Relaxed structures: Ge/Si on Si0.1875Ge0.8125(001)

Each layer is strained to the substrate's lattice, and an alloy is one quasirandom cell.

Bulk Si, strained in its (001) plane (Si4), relaxed in r2SCAN+rVV10:
{"group": "I4_1/amd", "origin": 2, "cell": {"a": 3.966, "c": 5.296}, "sites": [["Si", "4a", 0, 0.25, 0.875]]}

A superlattice of the two layers (Ge12Si12), relaxed in r2SCAN:
24
Lattice="3.9662 0 0 0 3.9662 0 0 0 32.9329" pbc="T T T"
Ge 0 0 0.693
Ge 1.983 0 2.121
Ge 1.983 1.983 3.543
Ge 0 1.983 4.965
Ge 0 0 6.387
Ge 1.983 0 7.81
Ge 1.983 1.983 9.233
Ge 0 1.983 10.657
Ge 0 0 12.08
Ge 1.983 0 13.502
Ge 1.983 1.983 14.923
Ge 0 1.983 16.351
Si 0 0 17.719
Si 1.983 0 19.035
Si 1.983 1.983 20.358
Si 0 1.983 21.681
Si 0 0 23.004
Si 1.983 0 24.327
Si 1.983 1.983 25.65
Si 0 1.983 26.973
Si 0 0 28.296
Si 1.983 0 29.619
Si 1.983 1.983 30.942
Si 0 1.983 32.258
